Relaxed point defects in Ga8SbAs7 (Pmn21)

Each is one defect in a periodic cell, named by the atoms that it adds and removes. Nearby atoms may have rearranged, and its site needn't be the most stable one. Unless it was free, the lattice is the bulk crystal's, which may come from another functional.

As in place of one Ga atom (As113Ga127Sb16, charge +2), relaxed in r2SCAN:
256
Lattice="-8.0684 0 13.3028 8.0684 0 13.3028 0 27.9753 0" pbc="T T T"
Ga -0.001 7.69 0.101
Ga -0.001 14.555 0.1
Ga -0.002 21.422 0.097
Sb -0.009 0.656 2.545
As -0.002 7.691 2.583
As -0.001 14.558 2.579
As -0.002 21.441 2.579
Ga -0.003 3.125 3.416
Ga -2.019 6.563 3.422
Ga 2.016 6.563 3.423
Ga -0.001 9.997 3.425
Ga -2.017 13.425 3.426
Ga 2.016 13.425 3.426
Ga -0.001 16.858 3.425
Ga -2.02 20.295 3.423
Ga 2.016 20.295 3.423
Ga -0.003 23.742 3.418
As -0.003 3.113 5.906
As -2.004 6.525 5.906
As 2.001 6.525 5.906
As -0.001 9.985 5.906
As -2.019 13.423 5.905
As 2.016 13.423 5.905
As -0.001 16.859 5.904
As -2.02 20.295 5.903
As 2.016 20.294 5.903
As -0.004 23.725 5.895
Sb -2.127 27.31 5.862
Sb 2.12 27.312 5.861
As -0.004 0.725 6.605
Ga -2.072 4.236 6.788
Ga 2.067 4.235 6.788
Ga -4.034 7.68 6.753
Ga -0.001 7.691 6.758
Ga 4.032 7.681 6.753
Ga -2.019 11.125 6.754
Ga 2.016 11.125 6.754
Ga -4.035 14.557 6.753
Ga -0.001 14.557 6.752
Ga 4.034 14.557 6.753
Ga -2.019 17.987 6.751
Ga 2.016 17.988 6.751
Ga -4.035 21.421 6.752
Ga -0.002 21.41 6.755
Ga 4.031 21.422 6.751
Ga -2.012 24.789 6.799
Ga 2.004 24.791 6.798
Sb -0.004 0.641 9.238
Sb -4.069 0.676 9.213
Sb 4.06 0.676 9.214
As -2.043 4.256 9.245
As 2.038 4.255 9.246
As -4.04 7.688 9.232
As -0.001 7.689 9.234
As 4.037 7.688 9.232
As -2.02 11.122 9.233
As 2.017 11.122 9.233
As -4.035 14.557 9.231
As -0.001 14.557 9.231
As 4.033 14.557 9.232
As -2.018 17.993 9.23
As 2.016 17.993 9.23
As -4.039 21.435 9.231
As -0.002 21.431 9.232
As 4.035 21.434 9.23
As -2.024 24.85 9.233
As 2.019 24.85 9.232
Ga -2.073 27.182 9.9
Ga 2.063 27.182 9.901
Ga -4.058 3.146 10.127
Ga 4.054 3.146 10.127
Ga -0.002 3.193 10.082
Ga -6.056 6.561 10.084
Ga -2.022 6.574 10.083
Ga 2.02 6.573 10.083
Ga 6.054 6.562 10.084
Ga -4.036 9.993 10.08
Ga -0.001 9.997 10.08
Ga 4.035 9.993 10.08
Ga -6.051 13.424 10.078
Ga -2.018 13.425 10.08
Ga 2.016 13.424 10.08
Ga 6.05 13.424 10.078
Ga -4.035 16.856 10.078
Ga -0.001 16.856 10.078
Ga 4.034 16.857 10.078
Ga -6.056 20.289 10.077
Ga -2.022 20.289 10.078
Ga 2.02 20.289 10.078
Ga 6.053 20.289 10.077
Ga -4.053 23.727 10.088
Ga -0.002 23.723 10.09
Ga 4.047 23.726 10.087
As -0.002 3.096 12.533
Sb -6.057 27.319 12.523
Sb -2.014 27.324 12.486
Sb 2.003 27.324 12.486
Sb 6.043 27.318 12.522
As -4.042 3.106 12.568
As 4.037 3.106 12.568
As -6.055 6.54 12.565
As -2.019 6.543 12.56
As 2.017 6.543 12.56
As 6.052 6.54 12.564
As -4.036 9.987 12.559
As -0.001 9.987 12.558
As 4.034 9.987 12.559
As -6.051 13.423 12.557
As -2.018 13.423 12.558
As 2.016 13.423 12.558
As 6.049 13.423 12.557
As -4.034 16.857 12.557
As -0.001 16.856 12.558
As 4.032 16.857 12.557
As -6.053 20.291 12.557
As -2.018 20.291 12.557
As 2.014 20.291 12.557
As 6.05 20.291 12.557
As -4.042 23.729 12.559
As -0.003 23.725 12.556
As 4.036 23.729 12.558
Ga -4.036 0.767 13.247
Ga 4.023 0.768 13.249
Ga -0.005 0.77 13.255
Ga -6.062 4.24 13.411
Ga -2.017 4.24 13.397
Ga 2.013 4.241 13.398
Ga 6.057 4.24 13.411
Ga -4.038 7.689 13.402
Ga -0.001 7.69 13.401
Ga 4.036 7.689 13.403
Ga -6.053 11.125 13.403
Ga -2.018 11.125 13.403
Ga 2.017 11.125 13.404
Ga 6.052 11.125 13.404
Ga -4.035 14.557 13.404
Ga -0.001 14.556 13.406
Ga 4.033 14.556 13.404
Ga -6.052 17.986 13.402
Ga -2.018 17.986 13.404
Ga 2.016 17.986 13.404
Ga 6.049 17.986 13.402
Ga -4.036 21.419 13.401
Ga -0.002 21.418 13.405
Ga 4.032 21.419 13.401
Ga -6.056 24.846 13.426
Ga -2.02 24.843 13.407
Ga 2.014 24.843 13.407
Ga 6.05 24.845 13.426
Sb -4.024 0.662 15.831
Sb -0.008 0.669 15.835
Sb 4.011 0.663 15.834
As -6.05 4.252 15.891
As -2.011 4.254 15.872
As 2.006 4.254 15.872
As 6.045 4.252 15.891
As -4.032 7.687 15.884
As -0.002 7.689 15.881
As 4.029 7.688 15.884
As -6.051 11.123 15.883
As -2.018 11.122 15.883
As 2.015 11.123 15.883
As 6.049 11.123 15.883
As -4.036 14.558 15.883
As -0.001 14.558 15.885
As 4.034 14.558 15.883
As -6.053 17.996 15.882
As -2.019 17.996 15.884
As 2.017 17.996 15.884
As 6.05 17.996 15.882
As -4.036 21.441 15.883
As -0.002 21.443 15.884
As 4.032 21.442 15.882
As -6.054 24.877 15.883
As -2.019 24.879 15.861
As 2.013 24.879 15.861
As 6.046 24.877 15.883
Ga -6.053 27.217 16.554
Ga -2.016 27.204 16.572
Ga 2 27.205 16.571
Ga 6.036 27.215 16.557
Ga -4.026 3.138 16.73
Ga -0.003 3.138 16.748
Ga 4.021 3.138 16.731
Ga -2.015 6.558 16.728
Ga 2.012 6.559 16.728
Ga -4.035 9.993 16.729
Ga -0.001 9.993 16.729
Ga 4.032 9.993 16.729
Ga -2.019 13.425 16.729
Ga 2.017 13.425 16.729
Ga -4.036 16.858 16.728
Ga -0.001 16.859 16.727
Ga 4.034 16.858 16.728
Ga -2.017 20.296 16.726
Ga 2.015 20.296 16.726
Ga -4.03 23.743 16.721
Ga -0.003 23.747 16.72
Ga 4.024 23.744 16.723
As -4.008 3.134 19.184
As -0.003 3.105 19.2
As 4.003 3.134 19.185
As -2.014 6.551 19.209
As 2.011 6.55 19.209
As -4.04 9.98 19.208
As 0 9.995 19.208
As 4.038 9.98 19.208
As -2.019 13.424 19.208
As 2.017 13.423 19.208
As -4.035 16.859 19.207
As -0.001 16.861 19.206
As 4.032 16.859 19.207
As -2.018 20.297 19.205
As 2.014 20.297 19.206
As -4.03 23.74 19.199
As -0.004 23.733 19.199
As 4.022 23.74 19.201
Sb -2.023 27.306 19.155
Sb 2.017 27.306 19.154
Ga -0.002 0.779 19.92
Ga -3.979 0.842 19.952
Ga 3.974 0.842 19.951
Ga -1.998 4.261 20.065
Ga 1.992 4.261 20.066
Ga -0.001 7.702 20.055
Ga -2.021 11.124 20.056
Ga 2.02 11.125 20.057
Ga -0.001 14.558 20.056
Ga -2.019 17.99 20.055
Ga 2.016 17.989 20.055
Ga -0.002 21.424 20.054
Ga -2.013 24.839 20.085
Ga 2.004 24.84 20.087
Sb -0.005 0.662 22.497
As -2.012 4.256 22.537
As 2.007 4.255 22.538
As -0.001 7.69 22.535
As -2.018 11.122 22.535
As 2.016 11.122 22.535
As -0.001 14.556 22.534
As -2.017 17.993 22.533
As 2.016 17.993 22.533
As -0.002 21.439 22.534
As -2.017 24.871 22.531
As 2.01 24.871 22.532
Ga -2.005 27.197 23.247
Ga 1.996 27.197 23.247
Ga -0.004 3.135 23.409
Ga -0.001 9.993 23.382
Ga -0.001 16.855 23.381
Ga -0.004 23.736 23.389
As -0.003 3.099 25.861
As -0.001 9.986 25.861
As -0.001 16.856 25.86
As -0.003 23.732 25.864
Ga -0.007 0.767 26.557

Ga in place of one Sb atom (As112Ga129Sb15, charge -2), relaxed in r2SCAN:
256
Lattice="-8.0684 0 13.3028 8.0684 0 13.3028 0 27.9753 0" pbc="T T T"
Ga 0 7.657 0.1
Ga 0 14.556 0.098
Ga 0 21.447 0.097
Ga 0 0.798 0.179
Ga -0.001 0.683 2.539
As 0 7.674 2.583
As 0 14.558 2.58
As 0 21.449 2.579
Ga -1.811 27.289 3.204
Ga 1.809 27.289 3.204
Ga -0.001 2.914 3.409
Ga -2.016 6.51 3.42
Ga 2.015 6.51 3.42
Ga 0 9.971 3.424
Ga -2.017 13.417 3.424
Ga 2.017 13.417 3.424
Ga 0 16.862 3.424
Ga -2.018 20.317 3.421
Ga 2.017 20.317 3.421
Ga -0.001 23.77 3.414
Sb -2.014 27.324 5.809
Sb 2.012 27.324 5.808
As -0.001 3.097 5.891
As -2.019 6.521 5.908
As 2.018 6.521 5.908
As 0 9.97 5.908
As -2.017 13.417 5.906
As 2.017 13.417 5.906
As 0 16.858 5.907
As -2.017 20.301 5.906
As 2.016 20.301 5.906
As 0 23.747 5.903
Ga -0.001 0.759 6.612
Ga 0 7.656 6.749
Ga -2.017 11.111 6.75
Ga 2.016 11.111 6.75
Ga 0 14.557 6.75
Ga 2.016 18.002 6.75
Ga -4.034 21.447 6.749
Ga 4.034 21.447 6.749
Ga 0 21.454 6.747
Ga -2.003 4.205 6.761
Ga 2.002 4.205 6.761
Ga -4.031 7.659 6.752
Ga 4.031 7.659 6.752
Ga -4.034 14.557 6.75
Ga 4.033 14.557 6.75
Ga -2.017 18.002 6.75
Ga -2.017 24.888 6.765
Ga 2.016 24.889 6.766
Sb -4.037 0.661 9.184
Sb -0.001 0.655 9.192
Sb 4.037 0.661 9.184
As -2.022 4.238 9.24
As 2.022 4.238 9.24
As -4.034 7.682 9.235
As 0 7.677 9.234
As 4.033 7.682 9.235
As -2.016 11.119 9.233
As 2.016 11.119 9.233
As -4.034 14.559 9.232
As 0 14.559 9.232
As 4.034 14.559 9.232
As -2.017 18.004 9.233
As 2.017 18.004 9.233
As -4.034 21.452 9.233
As 0 21.457 9.231
As 4.034 21.452 9.232
As -2.018 24.887 9.223
As 2.017 24.887 9.223
Ga -2.02 27.221 9.952
Ga 2.019 27.221 9.952
Ga -4.037 3.122 10.118
Ga 0 3.122 10.106
Ga 4.037 3.122 10.118
Ga -6.05 6.537 10.079
Ga -2.018 6.536 10.08
Ga 2.018 6.536 10.079
Ga 6.05 6.537 10.079
Ga -4.034 9.979 10.079
Ga 0 9.976 10.078
Ga 4.034 9.979 10.078
Ga -6.052 13.419 10.076
Ga -2.017 13.419 10.076
Ga 2.017 13.419 10.076
Ga 6.051 13.419 10.076
Ga -4.034 16.862 10.075
Ga 0 16.863 10.075
Ga 4.034 16.862 10.075
Ga -6.052 20.315 10.076
Ga -2.016 20.316 10.074
Ga 2.016 20.316 10.074
Ga 6.051 20.315 10.076
Ga -4.035 23.766 10.082
Ga 0 23.769 10.083
Ga 4.034 23.766 10.082
Sb -6.111 27.338 12.521
Sb -2.033 27.323 12.527
Sb 2.032 27.323 12.527
Sb 6.11 27.338 12.522
As -4.048 3.087 12.566
As 0 3.093 12.558
As 4.047 3.086 12.565
As -6.051 6.521 12.559
As -2.019 6.524 12.561
As 2.019 6.524 12.561
As 6.05 6.521 12.559
As -4.033 9.973 12.56
As 0 9.97 12.56
As 4.033 9.973 12.56
As -6.051 13.417 12.558
As -2.017 13.418 12.557
As 2.016 13.418 12.557
As 6.051 13.417 12.558
As -4.035 16.858 12.557
As 0 16.859 12.557
As 4.034 16.858 12.557
As -6.051 20.299 12.557
As -2.017 20.299 12.556
As 2.016 20.298 12.556
As 6.05 20.299 12.557
As -4.042 23.74 12.555
As -0.001 23.738 12.558
As 4.041 23.74 12.555
Ga -4.069 0.744 13.29
Ga 4.068 0.743 13.29
Ga 0 0.755 13.271
Ga -6.074 4.209 13.427
Ga -2.026 4.209 13.411
Ga 2.025 4.208 13.411
Ga 6.073 4.209 13.427
Ga -4.038 7.661 13.404
Ga 0 7.657 13.404
Ga 4.038 7.661 13.404
Ga -6.051 11.112 13.402
Ga -2.017 11.113 13.402
Ga 2.017 11.113 13.402
Ga 6.051 11.112 13.402
Ga -4.034 14.557 13.401
Ga 0 14.558 13.401
Ga 4.034 14.557 13.401
Ga -6.052 18 13.402
Ga -2.017 17.999 13.402
Ga 2.017 17.999 13.402
Ga 6.051 18 13.402
Ga -4.034 21.444 13.401
Ga -0.001 21.44 13.403
Ga 4.033 21.444 13.401
Ga -6.054 24.878 13.439
Ga -2.023 24.852 13.428
Ga 2.021 24.852 13.428
Ga 6.052 24.878 13.439
Sb -0.001 0.657 15.845
Sb -4.098 0.636 15.865
Sb 4.096 0.636 15.865
As -6.092 4.224 15.896
As -2.023 4.239 15.885
As 2.023 4.239 15.885
As 6.091 4.224 15.896
As -4.041 7.679 15.885
As 0 7.679 15.886
As 4.04 7.679 15.885
As -6.052 11.117 15.884
As -2.018 11.119 15.884
As 2.017 11.119 15.884
As 6.052 11.118 15.884
As -4.034 14.558 15.883
As 0 14.557 15.882
As 4.034 14.558 15.883
As -6.052 18.003 15.884
As -2.016 17.999 15.884
As 2.016 17.999 15.884
As 6.052 18.004 15.884
As -4.031 21.452 15.883
As 0 21.453 15.886
As 4.03 21.452 15.883
As -6.052 24.905 15.888
As -2.025 24.889 15.881
As 2.024 24.889 15.881
As 6.05 24.905 15.888
Ga -2.046 27.24 16.573
Ga 2.044 27.24 16.573
Ga -4.058 3.119 16.729
Ga -0.001 3.129 16.745
Ga 4.058 3.119 16.728
Ga -2.021 6.538 16.724
Ga 2.021 6.537 16.724
Ga -4.034 9.975 16.728
Ga 0 9.978 16.728
Ga 4.034 9.975 16.728
Ga -2.017 13.418 16.727
Ga 2.017 13.418 16.727
Ga -4.036 16.862 16.726
Ga 0 16.859 16.726
Ga 4.036 16.862 16.726
Ga -2.019 20.312 16.724
Ga 2.018 20.312 16.724
Ga -4.054 23.77 16.727
Ga -0.001 23.772 16.725
Ga 4.053 23.77 16.727
As -4.042 3.093 19.193
As 0 3.094 19.199
As 4.041 3.093 19.192
As -2.018 6.523 19.208
As 2.018 6.523 19.208
As -4.034 9.972 19.212
As 0 9.971 19.212
As 4.034 9.972 19.212
As -2.018 13.418 19.21
As 2.017 13.418 19.21
As -4.035 16.859 19.209
As 0 16.86 19.209
As 4.035 16.859 19.209
As -2.018 20.3 19.207
As 2.017 20.3 19.207
As -4.04 23.741 19.205
As -0.001 23.736 19.2
As 4.038 23.741 19.205
Sb -2.022 27.32 19.156
Sb 2.021 27.32 19.156
Ga -4.056 0.753 19.908
Ga -0.001 0.755 19.915
Ga 4.054 0.753 19.908
Ga -2.026 4.208 20.057
Ga 2.026 4.208 20.057
Ga 0 7.658 20.054
Ga -2.017 11.112 20.054
Ga 2.017 11.112 20.053
Ga 0 14.558 20.052
Ga -2.018 18.001 20.053
Ga 2.017 18.001 20.053
Ga 0 21.441 20.053
Ga -2.02 24.854 20.07
Ga 2.018 24.854 20.07
Sb 0 0.662 22.488
As -2.022 4.241 22.53
As 2.022 4.241 22.53
As 0 7.68 22.536
As -2.017 11.119 22.536
As 2.017 11.119 22.536
As 0 14.559 22.534
As -2.018 18.004 22.536
As 2.017 18.004 22.536
As 0 21.455 22.537
As -2.017 24.886 22.522
As 2.016 24.886 22.522
Ga -2.018 27.218 23.26
Ga 2.018 27.218 23.26
Ga 0 3.134 23.408
Ga 0 9.977 23.382
Ga 0 16.862 23.378
Ga 0 23.768 23.39
As -0.001 3.08 25.839
As 0 9.972 25.864
As 0 16.857 25.861
As -0.001 23.743 25.864

Ga in place of one As atom (As111Ga129Sb16, charge -2), relaxed in r2SCAN:
256
Lattice="-8.0684 0 13.3028 8.0684 0 13.3028 0 27.9753 0" pbc="T T T"
Ga -0.001 7.659 0.102
Ga 0 14.557 0.1
Ga -0.001 21.436 0.098
Sb -0.001 0.71 2.511
As -0.001 7.672 2.583
As 0 14.56 2.58
As 0 21.45 2.579
Ga -1.981 27.235 3.298
Ga 1.978 27.235 3.297
Ga -2.022 6.525 3.437
Ga 2.02 6.524 3.437
Ga -0.001 9.969 3.427
Ga -2.017 13.418 3.425
Ga 2.016 13.418 3.424
Ga 0 16.86 3.424
Ga -2.017 20.311 3.423
Ga 2.017 20.311 3.423
Ga -0.001 23.762 3.431
Ga -0.001 3.179 3.525
Ga -0.001 3.098 5.889
As -2.042 6.526 5.914
As 2.04 6.526 5.914
As 0 9.97 5.908
As -2.017 13.423 5.906
As 2.016 13.423 5.906
As 0 16.859 5.905
As -2.018 20.294 5.905
As 2.017 20.294 5.905
As -0.001 23.732 5.908
Sb -1.99 27.292 5.876
Sb 1.988 27.291 5.875
Ga 0 0.829 6.563
Ga -1.934 4.179 6.745
Ga 1.933 4.179 6.746
Ga -0.001 7.64 6.727
Ga -4.022 7.686 6.734
Ga 4.02 7.686 6.734
Ga -2.014 11.114 6.747
Ga 2.013 11.114 6.747
Ga -4.035 14.557 6.748
Ga 0 14.557 6.749
Ga 4.034 14.557 6.748
Ga -4.041 21.423 6.75
Ga 0 21.438 6.747
Ga 4.041 21.423 6.75
Ga -2.016 17.996 6.751
Ga 2.016 17.996 6.751
Ga -2.036 24.846 6.766
Ga 2.035 24.845 6.766
Sb -0.001 0.649 9.164
Sb -4.019 0.672 9.172
Sb 4.017 0.672 9.172
As -2.034 4.261 9.238
As 2.032 4.262 9.238
As -4.03 7.688 9.223
As -0.001 7.675 9.224
As 4.029 7.688 9.223
As -2.015 11.12 9.231
As 2.014 11.121 9.231
As -4.034 14.559 9.231
As 0 14.559 9.231
As 4.033 14.559 9.231
As -2.017 18.001 9.234
As 2.016 18.001 9.234
As -4.037 21.448 9.233
As 0 21.448 9.231
As 4.036 21.447 9.233
As -2.02 24.884 9.226
As 2.02 24.884 9.226
Ga -2.005 27.227 9.945
Ga 2.003 27.227 9.945
Ga -4.022 3.141 10.104
Ga -0.001 3.135 10.076
Ga 4.02 3.141 10.104
Ga -6.048 6.549 10.063
Ga -2.019 6.537 10.085
Ga 2.017 6.538 10.085
Ga 6.047 6.549 10.063
Ga -4.033 9.979 10.076
Ga 0 9.967 10.074
Ga 4.032 9.979 10.076
Ga -6.051 13.42 10.077
Ga -2.017 13.417 10.076
Ga 2.016 13.417 10.076
Ga 6.051 13.42 10.077
Ga -4.034 16.859 10.076
Ga 0 16.858 10.076
Ga 4.033 16.859 10.076
Ga -6.053 20.308 10.076
Ga -2.018 20.31 10.075
Ga 2.017 20.309 10.075
Ga 6.052 20.307 10.076
Ga -4.033 23.761 10.081
Ga 0 23.762 10.077
Ga 4.032 23.76 10.082
As -4.031 3.089 12.547
As -0.001 3.096 12.54
As 4.03 3.089 12.548
As -6.048 6.537 12.541
As 6.047 6.537 12.541
Sb -6.046 27.316 12.494
Sb -2.026 27.321 12.522
Sb 2.023 27.321 12.522
Sb 6.043 27.316 12.494
As -2.017 6.534 12.567
As 2.016 6.534 12.567
As -4.035 9.979 12.559
As 0 9.975 12.559
As 4.034 9.979 12.559
As -6.052 13.42 12.559
As -2.018 13.421 12.557
As 2.017 13.421 12.557
As 6.052 13.42 12.559
As -4.035 16.859 12.558
As 0 16.859 12.558
As 4.034 16.858 12.558
As -6.052 20.295 12.558
As -2.016 20.296 12.557
As 2.015 20.296 12.557
As 6.051 20.295 12.557
As -4.035 23.734 12.557
As -0.001 23.737 12.555
As 4.033 23.733 12.557
Ga -4.042 0.765 13.288
Ga -0.002 0.767 13.266
Ga 4.038 0.764 13.288
Ga -6.036 4.229 13.401
Ga -2.015 4.217 13.412
Ga 2.013 4.217 13.411
Ga 6.034 4.23 13.401
Ga -4.034 7.668 13.408
Ga -0.001 7.667 13.411
Ga 4.033 7.668 13.408
Ga -6.053 11.113 13.402
Ga -2.016 11.115 13.4
Ga 2.016 11.115 13.4
Ga 6.053 11.113 13.402
Ga -4.035 14.556 13.401
Ga 0 14.557 13.4
Ga 4.035 14.556 13.401
Ga -6.051 17.996 13.403
Ga -2.018 17.997 13.402
Ga 2.017 17.997 13.402
Ga 6.051 17.996 13.403
Ga -4.034 21.435 13.4
Ga -0.001 21.439 13.401
Ga 4.033 21.435 13.4
Ga -6.053 24.857 13.425
Ga -2.019 24.856 13.427
Ga 2.017 24.856 13.427
Ga 6.051 24.856 13.425
Sb -0.001 0.664 15.843
As -6.057 4.248 15.843
As 6.056 4.248 15.843
Sb -4.052 0.669 15.864
Sb 4.05 0.669 15.864
As -2.024 4.242 15.886
As 2.023 4.242 15.886
As -4.04 7.688 15.886
As -0.001 7.687 15.89
As 4.038 7.688 15.886
As -6.054 11.121 15.883
As -2.017 11.124 15.88
As 2.016 11.124 15.88
As 6.054 11.121 15.883
As -4.034 14.559 15.882
As 0 14.562 15.88
As 4.034 14.559 15.882
As -6.052 18.003 15.884
As -2.018 18.001 15.883
As 2.018 18.001 15.883
As 6.052 18.003 15.884
As -4.034 21.451 15.882
As 0 21.451 15.884
As 4.034 21.451 15.882
As -6.054 24.891 15.875
As -2.019 24.886 15.879
As 2.018 24.886 15.879
As 6.053 24.891 15.875
Ga -2.025 27.228 16.592
Ga 2.024 27.228 16.592
Ga -2.022 6.546 16.73
Ga 2.021 6.545 16.729
Ga -4.034 9.984 16.728
Ga 0 9.984 16.73
Ga 4.033 9.983 16.728
Ga -2.016 13.42 16.726
Ga 2.016 13.42 16.726
Ga -4.036 16.86 16.727
Ga 0 16.861 16.727
Ga 4.035 16.86 16.727
Ga -2.018 20.309 16.726
Ga 2.017 20.309 16.726
Ga -4.039 23.762 16.731
Ga 0 23.763 16.731
Ga 4.038 23.762 16.732
Ga -0.001 3.139 16.754
Ga -4.058 3.152 16.771
Ga 4.057 3.152 16.771
As -4.042 3.124 19.217
As -0.001 3.102 19.203
As 4.04 3.124 19.217
As -2.023 6.53 19.212
As 2.022 6.53 19.211
As -4.027 9.999 19.207
As 0 9.983 19.209
As 4.026 9.999 19.207
As -2.014 13.427 19.208
As 2.013 13.427 19.208
As -4.036 16.86 19.209
As 0 16.858 19.208
As 4.035 16.86 19.209
As -2.013 20.287 19.207
As 2.012 20.287 19.207
As -4.026 23.709 19.204
As -0.001 23.733 19.205
As 4.025 23.71 19.205
Sb -2.03 27.321 19.17
Sb 2.029 27.321 19.17
Ga -4.064 0.778 19.887
Ga -0.001 0.765 19.905
Ga 4.063 0.778 19.888
Ga -2.024 4.203 20.045
Ga 2.023 4.203 20.045
Ga -0.001 7.665 20.042
Ga -2.016 11.123 20.052
Ga 2.015 11.123 20.052
Ga 0 14.561 20.052
Ga -2.015 17.992 20.054
Ga 2.015 17.992 20.053
Ga 0 21.434 20.052
Ga -2.021 24.851 20.068
Ga 2.02 24.851 20.068
Sb -0.001 0.664 22.486
As -2.02 4.243 22.525
As 2.019 4.243 22.525
As -0.001 7.687 22.525
As -2.019 11.124 22.535
As 2.018 11.124 22.535
As 0 14.561 22.535
As -2.018 18 22.536
As 2.017 18 22.536
As 0 21.451 22.536
As -2.019 24.883 22.522
As 2.018 24.884 22.522
Ga -2.036 27.229 23.22
Ga 2.034 27.229 23.221
Ga -0.001 3.14 23.404
Ga 0 9.983 23.378
Ga 0 16.86 23.381
Ga -0.001 23.764 23.383
As -0.001 3.102 25.852
As 0 9.972 25.861
As -0.001 16.859 25.863
As -0.001 23.734 25.858
Ga -0.002 0.753 26.553
